Relaxed surfaces of CaCu2S2 (P-3m1)

Miller indices refer to the conventional cell with roughly a = 3.9 Å, c = 6.5 Å. A slab's termination, or an adsorbate's site, needn't be the most stable one. Unless it was free, the lattice is the bulk crystal's, which may come from another functional.

A (10-11) slab (5 Ca, 10 Cu and 10 S atoms), relaxed in r2SCAN:
25
Lattice="3.8945 0 0 1.9472 7.3281 0 0 0 28.7478" pbc="T T F"
S 3.894 0.343 8.024
Cu 1.947 1.478 8.225
Ca 3.894 5.738 8.396
S 1.947 3.737 8.572
Cu 3.894 2.682 9.362
Cu 3.894 0.164 10.352
S 3.894 6.246 11.126
Ca 1.947 4.233 11.378
S 3.894 2.192 11.626
Cu 1.947 1.004 12.253
Cu 3.894 5.877 13.471
S 1.947 4.693 14.141
Ca 3.894 2.671 14.374
S 1.947 0.65 14.607
Cu 1.947 6.794 15.277
Cu 1.947 4.339 16.495
S 3.894 3.151 17.122
Ca 1.947 1.11 17.37
S 1.947 6.425 17.622
Cu 3.894 5.179 18.395
Cu 3.894 2.661 19.386
S 1.947 1.606 20.175
Ca 1.947 6.933 20.352
Cu 1.947 3.865 20.523
S 3.894 5 20.724

A (0001) slab (2 Ca, 4 Cu and 4 S atoms), relaxed in r2SCAN:
10
Lattice="3.8945 0 0 -1.9472 3.3727 0 0 0 26.3964" pbc="T T F"
Cu 1.947 1.124 7.88
S 0 2.248 8.149
Ca 0 0 9.946
S 1.947 1.124 11.631
Cu 0 2.248 12.379
Cu 1.947 1.124 14.018
S 0 2.248 14.765
Ca 0 0 16.451
S 1.947 1.124 18.247
Cu 0 2.248 18.517

A (10-12) slab (6 Ca, 12 Cu and 12 S atoms), relaxed in r2SCAN:
30
Lattice="3.8945 0 0 0 9.3716 0 0 0 27.5902" pbc="T T F"
S 1.947 2.493 7.486
Ca 0 4.464 7.895
Cu 0 1.483 8.002
S 1.947 6.438 8.201
Cu 0 7.438 8.71
S 0 0.077 9.811
Cu 1.947 8.182 10.203
Ca 1.947 2.128 10.281
Cu 1.947 5.502 10.346
S 0 4.103 10.691
S 1.947 7.037 12.212
Cu 0 5.705 12.43
Ca 0 9.045 12.628
Cu 0 2.992 12.785
S 1.947 1.654 13.048
S 0 4.613 14.543
Cu 1.947 3.275 14.805
Ca 1.947 6.594 14.962
Cu 1.947 0.562 15.16
S 0 8.601 15.379
S 1.947 2.164 16.899
Cu 0 0.765 17.244
Ca 0 4.138 17.31
Cu 0 7.457 17.388
S 1.947 6.189 17.78
Cu 1.947 8.201 18.88
S 0 9.2 19.389
Cu 1.947 4.784 19.588
Ca 1.947 1.803 19.695
S 0 3.774 20.104

A (10-13) slab (6 Ca, 12 Cu and 12 S atoms), relaxed in r2SCAN:
30
Lattice="3.8945 0 0 1.9472 12.0292 0 0 0 25.8051" pbc="T T F"
S 1.947 1.624 7.5
Cu 3.894 0.518 7.83
Ca 3.894 3.465 8.276
S 1.947 5.356 8.976
S 1.947 10.777 9.268
Cu 3.894 9.714 9.624
Cu 3.894 6.235 9.667
Ca 1.947 0.717 10.151
Cu 1.947 4.003 10.888
S 3.894 2.58 10.96
S 3.894 7.997 11.14
Cu 1.947 6.659 11.27
Ca 1.947 9.904 11.987
Cu 3.894 1.09 12.81
S 3.894 11.761 12.786
Cu 3.894 3.793 12.995
S 1.947 5.151 13.019
Ca 3.894 7.008 13.818
Cu 3.894 10.253 14.536
S 1.947 8.914 14.665
S 3.894 2.302 14.846
Cu 1.947 0.88 14.917
Ca 1.947 4.165 15.654
Cu 1.947 10.676 16.138
Cu 1.947 7.198 16.181
S 3.894 6.134 16.537
S 3.894 11.555 16.829
Ca 3.894 1.417 17.529
Cu 3.894 4.364 17.975
S 1.947 3.258 18.305
